Relaxed point defects in LiAl2AsS2 (I-4m2)

Each is one defect in a periodic cell, named by the atoms that it adds and removes. Nearby atoms may have rearranged, and its site needn't be the most stable one. Unless it was free, the lattice is the bulk crystal's, which may come from another functional.

Ge in place of one As atom (Al18As8GeLi9S18, charge +3), loosely relaxed in r2SCAN+rVV10:
54
Lattice="11.4885 0 0 0 11.4885 0 5.7443 5.7443 8.4077" pbc="T T T"
Li 11.491 11.507 0.037
Li 3.949 3.819 0.106
Li 11.512 3.797 0.058
S 7.806 5.521 1.184
S 3.907 5.81 1.433
S 11.558 5.769 1.387
S 7.622 1.725 1.492
S 3.83 1.878 1.494
S 11.467 1.901 1.473
S 3.68 9.557 1.49
S 11.356 9.597 1.481
S 7.388 9.217 1.853
Al 5.926 5.657 2.47
Al 9.633 5.586 2.567
Al 1.893 1.905 2.746
Al 1.97 5.69 2.674
Al 5.46 10.091 2.671
Al 9.564 13.348 2.743
Al 5.73 1.986 2.77
Al 13.247 9.626 2.779
Al 9.567 9.596 2.862
Ge 6.694 7.673 3.708
As 9.448 7.529 4.088
As 13.306 7.626 4.134
As 9.574 3.804 4.158
As 13.403 3.832 4.172
As 5.772 3.958 4.168
As 13.351 11.504 4.242
As 9.528 11.493 4.273
As 5.693 11.645 4.391
Al 3.828 3.869 5.593
Al 7.682 3.942 5.623
Al 11.484 15.254 5.615
Al 11.411 7.547 5.715
Al 11.458 11.456 5.704
Al 15.208 11.595 5.746
Al 14.97 7.707 5.847
Al 7.68 11.636 5.773
Al 7.745 7.909 5.953
S 15.362 5.793 6.914
S 7.609 5.886 6.929
S 11.477 9.475 6.912
S 15.395 9.591 6.926
S 11.463 13.387 6.941
S 11.445 5.653 6.959
S 15.283 13.531 6.977
S 7.641 13.58 6.974
S 7.746 9.779 7.13
Li 13.43 9.288 8.328
Li 13.401 17.168 8.324
Li 9.518 5.746 8.397
Li 13.364 13.31 8.352
Li 9.579 13.419 8.366
Li 17.213 13.451 8.397

Ge in place of one As atom (Al50As24GeLi25S50, charge -1), relaxed in r2SCAN+rVV10:
150
Lattice="-9.5738 -9.5738 -8.4077 -9.5738 9.5738 -8.4077 9.5738 -9.5738 -8.4077" pbc="T T T"
Al -11.485 -7.658 -22.482
Al -7.66 -7.658 -22.482
As -7.658 -9.574 -21.02
As -11.49 -5.742 -21.02
As -7.658 -5.742 -21.02
Al -5.742 -9.576 -19.557
Al -9.575 -5.748 -19.558
Al -5.742 -5.744 -19.558
S -5.743 -11.496 -18.287
S -1.917 -11.487 -18.278
S -9.575 -7.661 -18.277
S -5.747 -7.66 -18.282
S -1.918 -7.66 -18.276
S -13.406 -3.824 -18.287
S -9.574 -3.828 -18.285
S -5.743 -3.825 -18.286
S -1.917 -3.834 -18.279
S -1.95 -15.301 -18.248
Li -3.83 -11.491 -16.816
Li -7.655 -7.659 -16.798
Li -3.831 -7.66 -16.813
Li -15.316 -3.829 -16.816
Li -11.492 -3.81 -16.822
Li -7.654 -3.809 -16.822
Li -3.829 -3.829 -16.816
Li -15.295 -0.006 -16.809
Li -3.851 -0.006 -16.809
S 0.001 -17.231 -15.355
S 0.001 -13.405 -15.351
S -7.639 -9.602 -15.382
S -3.825 -9.574 -15.354
S 0.001 -9.575 -15.355
S -11.507 -5.711 -15.382
S -7.638 -5.711 -15.382
S -3.825 -5.741 -15.354
S 0.001 -5.741 -15.356
S -3.835 -13.4 -15.345
S -15.311 -1.916 -15.344
S -11.485 -1.901 -15.347
S -7.66 -1.9 -15.347
S -3.834 -1.916 -15.345
S 0.001 -1.911 -15.35
Al -5.75 -13.392 -14.065
Al -1.915 -13.4 -14.075
Al 1.917 -13.4 -14.075
Al -5.758 -9.559 -14.081
Al -1.916 -9.571 -14.08
Al 1.918 -9.571 -14.08
Al -9.572 -9.525 -14.065
Al -13.388 -5.756 -14.08
Al -9.573 -5.787 -14.067
Al -5.757 -5.756 -14.081
Al -1.916 -5.744 -14.08
Al 1.918 -5.744 -14.08
Al -13.396 -1.924 -14.065
Al -9.573 -1.913 -14.057
Al -5.749 -1.923 -14.065
Al -1.915 -1.916 -14.075
Al 1.917 -1.916 -14.075
Al -13.401 1.916 -14.068
Al -9.573 1.915 -14.067
Al -5.744 1.916 -14.068
As -5.754 -11.477 -12.612
As -1.917 -11.485 -12.616
As 1.916 -11.485 -12.616
Ge -9.574 -7.656 -12.607
As -5.74 -7.658 -12.602
As -1.907 -7.658 -12.618
As 1.907 -7.658 -12.619
As -13.393 -3.839 -12.611
As -9.574 -3.827 -12.622
As -5.755 -3.839 -12.611
As -1.916 -3.831 -12.615
As 1.916 -3.831 -12.615
As -13.401 -0.001 -12.609
As -9.574 0.008 -12.605
As -5.747 -0.001 -12.608
As -1.916 -0.001 -12.612
As -13.401 3.832 -12.609
As -9.574 3.822 -12.606
As -5.747 3.832 -12.609
Al -3.839 -11.483 -11.16
Al -0.001 -11.489 -11.157
Al 3.838 -11.484 -11.16
Al -11.449 -7.66 -11.158
Al -7.699 -7.661 -11.158
Al -3.828 -7.66 -11.167
Al 0 -7.66 -11.157
Al 3.827 -7.66 -11.166
Al -3.839 -3.837 -11.159
Al -0.001 -3.831 -11.156
Al 3.838 -3.837 -11.159
Al -0.001 0.001 -11.151
Al -3.833 3.83 -11.15
Al -11.476 -3.846 -11.144
Al -7.673 -3.846 -11.144
Al -11.488 -0.003 -11.145
Al -7.661 -0.003 -11.145
Al -3.832 -0.002 -11.15
Al -11.488 3.831 -11.146
Al -7.661 3.831 -11.146
S -3.816 -9.573 -9.876
S -0.001 -9.574 -9.875
S 3.813 -9.573 -9.877
S -3.815 -5.748 -9.876
S -0.001 -5.747 -9.875
S 3.813 -5.748 -9.876
S -7.658 -1.913 -9.87
S -3.832 -1.922 -9.879
S -0.001 -1.918 -9.876
S -7.658 1.914 -9.869
S -3.829 1.914 -9.874
S -7.659 5.74 -9.871
S -7.627 -9.595 -9.841
S 7.625 -9.595 -9.841
S -7.626 -5.727 -9.841
Li -1.91 -9.572 -8.407
Li 1.911 -9.572 -8.407
Li -9.573 -5.744 -8.428
Li -5.721 -5.742 -8.401
Li -1.91 -5.749 -8.407
Li 1.911 -5.749 -8.407
Li 5.723 -5.741 -8.401
Li -9.573 -1.92 -8.412
Li -5.742 -1.917 -8.408
Li -1.918 -1.936 -8.414
Li 1.92 -1.936 -8.414
Li -9.573 1.913 -8.408
Li -5.74 1.914 -8.405
Li -1.916 1.915 -8.39
Li -9.573 5.747 -8.411
S -1.932 -0.029 -6.975
S -5.74 -7.658 -6.939
S -1.913 -7.658 -6.941
S 1.915 -7.658 -6.941
S 5.742 -7.658 -6.939
S -5.737 -3.826 -6.937
S -1.911 -3.842 -6.939
S 1.913 -3.841 -6.94
S -5.746 0 -6.946
S -5.747 3.832 -6.946
Al -3.822 -3.819 -5.657
Al -3.813 0.015 -5.674
Al 0.001 -3.828 -5.649
As -3.82 -1.903 -4.205
As 0 -1.914 -4.215
As -3.834 1.916 -4.194
Al -1.903 -1.901 -2.737
Al 1.902 -1.901 -2.738
Li 0.001 -0.003 -0.02

Ge in place of one As atom (Al50As24GeLi25S50, charge +1, atomic moments summing to 1 μB), relaxed in r2SCAN+rVV10:
150
Lattice="-9.5738 -9.5738 -8.4077 -9.5738 9.5738 -8.4077 9.5738 -9.5738 -8.4077" pbc="T T T"
Al -7.653 -7.657 -22.478
As -7.659 -9.572 -21.019
As -11.49 -5.744 -21.019
As -7.659 -5.744 -21.018
Al -5.742 -9.575 -19.564
Al -9.576 -5.741 -19.561
Al -5.741 -5.743 -19.564
S -5.729 -11.495 -18.289
S -1.906 -11.498 -18.289
S -9.577 -7.661 -18.287
S -5.727 -7.659 -18.29
S -1.908 -7.657 -18.287
S -13.424 -3.827 -18.288
S -9.576 -3.825 -18.282
S -5.728 -3.826 -18.287
S -1.904 -3.814 -18.291
S -1.926 -15.297 -18.211
Li -7.644 -7.663 -16.872
Li -11.502 -3.809 -16.852
Li -7.648 -3.81 -16.851
Li 0.002 -15.302 -16.764
Li -3.821 -11.482 -16.818
Li 0 -11.484 -16.812
Li -3.821 -7.659 -16.823
Li -3.818 -3.836 -16.819
Li -15.287 -0.012 -16.774
Li -11.486 -0.006 -16.808
Li -7.658 -0.006 -16.809
Li -3.856 -0.012 -16.776
Li 0.002 -0.012 -16.766
S -7.634 -9.578 -15.421
S -11.515 -5.744 -15.416
S -7.638 -5.744 -15.417
S -0.002 -5.746 -15.351
S 0.002 -17.229 -15.344
S -3.832 -13.38 -15.341
S 0.001 -13.382 -15.339
S -3.834 -9.563 -15.349
S 0 -9.567 -15.349
S -3.837 -5.751 -15.349
S -15.313 -1.931 -15.341
S -11.483 -1.931 -15.348
S -7.666 -1.931 -15.348
S -3.835 -1.932 -15.342
S 0 -1.929 -15.342
Al -9.574 -9.556 -14.229
Al -9.576 -5.753 -14.226
Al -1.915 -13.399 -14.066
Al 1.917 -13.399 -14.065
Al -5.75 -9.586 -14.085
Al -1.916 -9.576 -14.073
Al 1.915 -9.576 -14.073
Al -13.403 -5.729 -14.082
Al -5.751 -5.73 -14.083
Al -1.918 -5.74 -14.075
Al 1.913 -5.739 -14.074
Al -13.398 -1.913 -14.07
Al -9.575 -1.949 -14.073
Al -5.749 -1.915 -14.072
Al -1.916 -1.916 -14.068
Al 1.916 -1.915 -14.068
Al -13.397 1.918 -14.068
Al -9.574 1.918 -14.075
Al -5.749 1.916 -14.07
Al -1.919 1.917 -14.071
As -5.749 -11.483 -12.612
As -1.919 -11.482 -12.608
As 1.917 -11.482 -12.607
Ge -9.575 -7.659 -12.592
As -5.813 -7.659 -12.616
As -1.932 -7.658 -12.61
As 1.928 -7.658 -12.609
As -9.576 -3.928 -12.609
As -13.403 -3.83 -12.611
As -5.751 -3.832 -12.611
As -1.919 -3.834 -12.61
As 1.914 -3.832 -12.609
As -13.4 0 -12.613
As -9.575 -0.02 -12.62
As -5.751 -0.002 -12.615
As -1.916 0.001 -12.613
As -13.399 3.835 -12.613
As -5.751 3.834 -12.615
As -9.575 3.857 -12.62
Al -3.833 -11.486 -11.152
Al -0.001 -11.486 -11.153
Al 3.831 -11.485 -11.151
Al -3.833 -3.834 -11.154
Al -0.003 -3.834 -11.155
Al 3.828 -3.834 -11.153
Al -11.486 0 -11.155
Al -7.664 -0.002 -11.156
Al -3.835 -0.002 -11.159
Al -0.002 -0.007 -11.155
Al -11.485 3.836 -11.155
Al -7.665 3.834 -11.156
Al -3.836 3.83 -11.158
Al -7.651 -11.471 -11.143
Al -3.852 -7.66 -11.131
Al -0.003 -7.66 -11.131
Al 3.849 -7.658 -11.133
Al -11.501 -3.841 -11.143
Al -7.651 -3.843 -11.142
Al -7.652 -7.658 -11.005
S -3.836 -9.572 -9.868
S 0 -9.575 -9.868
S 3.835 -9.57 -9.869
S -3.837 -5.748 -9.869
S -0.001 -5.745 -9.868
S 3.835 -5.748 -9.868
S -7.673 -1.925 -9.882
S -3.85 -1.921 -9.882
S -0.003 -1.923 -9.875
S -7.67 1.916 -9.88
S -3.853 1.914 -9.885
S -7.673 5.757 -9.883
S -7.646 -9.592 -9.801
S 7.647 -9.591 -9.803
S -7.648 -5.723 -9.802
Li -1.934 1.912 -8.465
Li -5.714 -5.731 -8.366
Li -1.913 -5.744 -8.401
Li 1.914 -5.745 -8.401
Li 5.718 -5.731 -8.367
Li -5.754 -1.909 -8.41
Li -1.929 -1.942 -8.446
Li 1.926 -1.943 -8.446
Li -9.574 1.915 -8.41
Li -5.754 1.914 -8.416
Li -9.574 5.741 -8.406
Li -5.756 5.74 -8.412
S -1.94 -0.003 -7.012
S -5.736 -7.656 -6.939
S -1.914 -7.659 -6.942
S 1.914 -7.66 -6.943
S 5.738 -7.656 -6.94
S -5.739 -3.807 -6.933
S -1.91 -3.814 -6.941
S 1.91 -3.814 -6.942
S -5.74 0.011 -6.941
S -5.742 3.824 -6.942
Al -3.824 -3.826 -5.662
Al 0.001 -3.79 -5.668
Al 3.826 -3.826 -5.664
Al -3.825 -0.012 -5.676
As -3.827 -1.909 -4.203
As 0 -1.811 -4.205
As -3.764 1.916 -4.21
Al -1.924 -1.896 -2.737
Al -1.925 1.918 -2.599

Ge in place of one As atom (Al50As24GeLi25S50, atomic moments summing to 0.5 μB), relaxed in r2SCAN+rVV10:
150
Lattice="-9.5738 -9.5738 -8.4077 -9.5738 9.5738 -8.4077 9.5738 -9.5738 -8.4077" pbc="T T T"
Al -7.656 -7.657 -22.477
As -7.661 -9.573 -21.017
As -11.49 -5.742 -21.018
As -7.661 -5.742 -21.017
Al -5.746 -9.573 -19.557
Al -9.577 -5.745 -19.556
Al -5.745 -5.744 -19.558
S -5.738 -11.498 -18.29
S -1.919 -11.474 -18.275
S -9.578 -7.661 -18.28
S -5.749 -7.658 -18.281
S -1.92 -7.652 -18.272
S -13.417 -3.824 -18.29
S -9.578 -3.824 -18.285
S -5.739 -3.823 -18.287
S -1.916 -3.824 -18.28
S -1.917 -15.281 -18.238
Li 0.001 -15.301 -16.783
Li -3.833 -11.481 -16.813
Li -7.661 -7.659 -16.817
Li -3.837 -7.657 -16.815
Li -0.002 -7.659 -16.815
Li -11.5 -3.79 -16.843
Li -7.656 -3.797 -16.837
Li -3.831 -3.837 -16.814
Li -0.003 -3.836 -16.815
Li -15.307 -0.01 -16.794
Li -3.833 -0.007 -16.8
Li -0.001 -0.017 -16.784
S -7.634 -9.616 -15.412
S -11.517 -5.7 -15.41
S -7.66 -5.707 -15.403
S -11.489 -1.896 -15.355
S -7.663 -1.898 -15.352
S 0.001 -17.23 -15.349
S -3.833 -13.39 -15.345
S 0.002 -13.385 -15.34
S -3.832 -9.564 -15.346
S 0.005 -9.566 -15.345
S -3.853 -5.75 -15.343
S -0.009 -5.747 -15.344
S -15.314 -1.923 -15.343
S -3.832 -1.923 -15.346
S -0.002 -1.928 -15.341
Al -1.916 -13.399 -14.068
Al 1.918 -13.399 -14.067
Al -5.765 -9.583 -14.091
Al -1.917 -9.572 -14.074
Al 1.928 -9.573 -14.077
Al -13.388 -5.731 -14.091
Al -9.597 -5.712 -14.124
Al -5.789 -5.738 -14.088
Al -1.934 -5.742 -14.077
Al 1.912 -5.742 -14.075
Al -13.397 -1.909 -14.069
Al -9.577 -1.895 -14.07
Al -5.752 -1.917 -14.072
Al -1.919 -1.916 -14.067
Al 1.916 -1.914 -14.069
Al -13.4 1.922 -14.07
Al -9.574 1.916 -14.075
Al -5.747 1.912 -14.071
Al -1.917 1.917 -14.07
Ge -9.577 -7.657 -12.718
As -5.754 -11.486 -12.614
As -1.917 -11.483 -12.611
As 1.922 -11.482 -12.61
As -5.848 -7.663 -12.616
As -1.94 -7.656 -12.611
As 1.932 -7.659 -12.611
As -13.4 -3.828 -12.614
As -9.582 -3.811 -12.626
As -5.762 -3.835 -12.614
As -1.927 -3.834 -12.61
As 1.91 -3.831 -12.611
As -13.405 0.007 -12.61
As -9.575 0.012 -12.609
As -5.75 -0.004 -12.611
As -1.916 0.001 -12.611
As -13.403 3.837 -12.61
As -9.578 3.82 -12.61
As -5.748 3.827 -12.611
Al -3.84 -11.486 -11.16
Al 0.002 -11.488 -11.158
Al 3.842 -11.485 -11.157
Al -3.884 -7.662 -11.155
Al 3.877 -7.656 -11.156
Al -11.483 -3.811 -11.152
Al -7.678 -3.836 -11.154
Al -3.848 -3.835 -11.158
Al -0.008 -3.831 -11.157
Al 3.833 -3.834 -11.161
Al -3.835 -0.002 -11.152
Al -7.663 3.816 -11.151
Al -3.834 3.827 -11.151
Al -7.751 -7.681 -11.059
Al -0.004 -7.66 -11.145
Al -11.403 -7.639 -11.06
Al -11.49 0.012 -11.149
Al -7.663 -0.004 -11.148
Al -0.002 -0.002 -11.149
Al -11.491 3.834 -11.148
S -3.845 -9.571 -9.878
S 0 -9.575 -9.874
S 3.844 -9.566 -9.88
S -3.848 -5.752 -9.879
S -0.004 -5.746 -9.874
S 3.841 -5.749 -9.877
S -7.664 -1.92 -9.871
S -3.842 -1.923 -9.881
S -0.004 -1.923 -9.877
S -7.66 1.907 -9.864
S -3.833 1.912 -9.874
S -7.663 5.727 -9.869
S -7.66 -9.614 -9.828
S 7.663 -9.585 -9.837
S -7.668 -5.734 -9.836
Li -1.92 -9.565 -8.417
Li 1.924 -9.569 -8.417
Li -1.923 -5.752 -8.417
Li 1.92 -5.756 -8.417
Li -5.741 -5.739 -8.392
Li 5.734 -5.734 -8.387
Li 1.923 -1.957 -8.435
Li -9.573 -1.907 -8.406
Li -5.746 -1.908 -8.406
Li -1.923 -1.949 -8.43
Li -5.741 1.913 -8.408
Li -1.919 1.914 -8.41
Li -5.746 5.738 -8.406
S -1.916 -0.034 -6.996
S -5.742 -7.657 -6.942
S -1.915 -7.656 -6.946
S 1.915 -7.66 -6.946
S 5.743 -7.656 -6.943
S -5.741 -3.818 -6.938
S -1.912 -3.843 -6.946
S 1.915 -3.846 -6.948
S -5.725 0.01 -6.935
S -5.745 3.825 -6.938
Al -3.823 -3.823 -5.665
Al 0.002 -3.847 -5.664
Al 3.823 -3.83 -5.663
Al -3.789 -0.003 -5.681
Al 0.021 -0.03 -5.717
As -3.818 -1.905 -4.207
As 0.003 -1.931 -4.219
As -3.733 1.921 -4.209
Al -1.902 -1.909 -2.748
Al 1.904 -1.934 -2.744

Ge in place of one As atom (Al50As24GeLi25S50, charge +2, atomic moments summing to 0.5 μB), relaxed in r2SCAN+rVV10:
150
Lattice="-9.5738 -9.5738 -8.4077 -9.5738 9.5738 -8.4077 9.5738 -9.5738 -8.4077" pbc="T T T"
Al -11.487 -7.657 -22.469
Al -7.659 -7.656 -22.467
As -7.654 -9.578 -21.017
As -11.495 -5.737 -21.018
As -7.653 -5.736 -21.016
Al -5.741 -13.395 -19.565
Al -5.737 -9.574 -19.566
Al -9.575 -5.745 -19.567
Al -5.737 -5.739 -19.564
S -5.724 -11.493 -18.286
S -1.901 -11.49 -18.284
S -9.577 -7.658 -18.286
S -5.722 -7.657 -18.294
S -1.904 -7.653 -18.289
S -13.428 -3.822 -18.287
S -9.577 -3.824 -18.29
S -5.723 -3.819 -18.286
S -1.899 -3.816 -18.286
S -1.907 -15.28 -18.197
Li -7.643 -7.66 -16.89
Li -11.503 -3.786 -16.87
Li -7.65 -3.787 -16.872
Li -3.821 -11.476 -16.815
Li 0 -11.472 -16.802
Li -3.821 -7.657 -16.832
Li -3.819 -3.838 -16.816
Li 0 -3.84 -16.804
Li -15.291 -0.012 -16.751
Li -11.496 0 -16.808
Li -7.65 0 -16.81
Li -3.847 -0.011 -16.756
Li 0.002 -15.284 -16.72
Li 0.003 -0.028 -16.722
S -7.638 -9.592 -15.452
S -11.514 -5.73 -15.444
S -7.645 -5.729 -15.448
S -7.662 -1.928 -15.351
S 0.001 -17.229 -15.344
S -3.834 -13.377 -15.342
S 0.001 -13.365 -15.326
S -3.846 -9.553 -15.345
S -0.001 -9.556 -15.337
S -3.85 -5.761 -15.344
S -0.006 -5.757 -15.339
S -15.315 -1.936 -15.341
S -11.489 -1.927 -15.347
S -3.837 -1.936 -15.343
S -0.001 -1.946 -15.327
Al -9.579 -5.689 -14.268
Al -1.92 -13.395 -14.062
Al 1.921 -13.395 -14.06
Al -5.769 -9.606 -14.103
Al -1.924 -9.582 -14.074
Al 1.921 -9.581 -14.072
Al -13.387 -5.71 -14.1
Al -5.774 -5.711 -14.103
Al -1.928 -5.734 -14.074
Al 1.915 -5.734 -14.074
Al -13.404 -1.91 -14.068
Al -9.574 -1.936 -14.084
Al -5.748 -1.911 -14.069
Al -1.923 -1.919 -14.063
Al 1.919 -1.92 -14.06
Al -13.396 1.919 -14.072
Al -9.573 1.917 -14.077
Al -5.75 1.916 -14.076
Ge -9.559 -7.662 -12.688
As -5.752 -11.485 -12.613
As -1.915 -11.479 -12.602
As 1.915 -11.479 -12.601
As -5.912 -7.66 -12.636
As -1.96 -7.659 -12.609
As 1.952 -7.657 -12.608
As -9.575 -3.908 -12.611
As -13.397 -3.832 -12.611
As -5.756 -3.834 -12.612
As -1.919 -3.837 -12.604
As 1.913 -3.838 -12.601
As -13.397 0.004 -12.616
As -9.575 -0.017 -12.621
As -5.75 0.004 -12.618
As -1.922 -0.004 -12.611
As -13.397 3.831 -12.615
As -5.75 3.828 -12.618
As -9.573 3.851 -12.621
Al -3.836 -11.493 -11.158
Al 3.836 -11.49 -11.158
Al -3.838 -3.823 -11.158
Al -0.004 -3.833 -11.151
Al -11.486 0.005 -11.158
Al -7.663 0.001 -11.159
Al -3.838 -0.002 -11.159
Al -0.002 0.002 -11.16
Al -11.485 3.836 -11.158
Al -7.661 3.833 -11.159
Al -3.838 3.833 -11.158
Al -7.65 -11.489 -11.143
Al -0.001 -11.482 -11.149
Al -3.895 -7.658 -11.11
Al -0.004 -7.657 -11.116
Al 3.887 -7.658 -11.11
Al -11.498 -3.821 -11.144
Al -7.655 -3.825 -11.142
Al -11.465 -7.652 -10.921
Al -7.689 -7.658 -10.909
S -3.86 -9.57 -9.871
S -0.002 -9.566 -9.861
S 3.86 -9.569 -9.87
S -3.863 -5.746 -9.872
S -0.003 -5.749 -9.861
S 3.859 -5.745 -9.873
S -7.677 -1.919 -9.877
S -3.855 -1.92 -9.879
S -0.003 -1.918 -9.884
S -7.672 1.917 -9.884
S -3.857 1.916 -9.888
S -7.675 5.753 -9.877
S -7.661 -9.607 -9.783
S 7.67 -9.6 -9.791
S -7.663 -5.708 -9.783
Li -1.928 -1.958 -8.465
Li 1.924 -1.963 -8.467
Li -1.937 1.914 -8.483
Li -1.925 -5.745 -8.402
Li 1.924 -5.746 -8.404
Li -5.755 -1.902 -8.407
Li -9.574 1.916 -8.411
Li -5.756 1.916 -8.425
Li -5.755 5.736 -8.407
Li -5.719 -5.728 -8.342
Li 5.722 -5.728 -8.347
S -1.936 -0.012 -7.037
S -5.744 -7.655 -6.931
S -1.913 -7.657 -6.947
S 1.912 -7.658 -6.949
S 5.746 -7.656 -6.935
S -5.738 -3.801 -6.932
S -1.912 -3.813 -6.942
S 1.913 -3.817 -6.944
S -5.73 0.023 -6.936
S -5.735 3.813 -6.936
Al 0.002 -0.052 -5.865
Al -3.826 -3.83 -5.661
Al 0.001 -3.803 -5.677
Al 3.827 -3.833 -5.663
Al -3.808 -0.027 -5.692
As -3.819 -1.908 -4.205
As 0.003 -1.83 -4.204
As -3.674 1.918 -4.226
Al -1.92 -1.911 -2.737
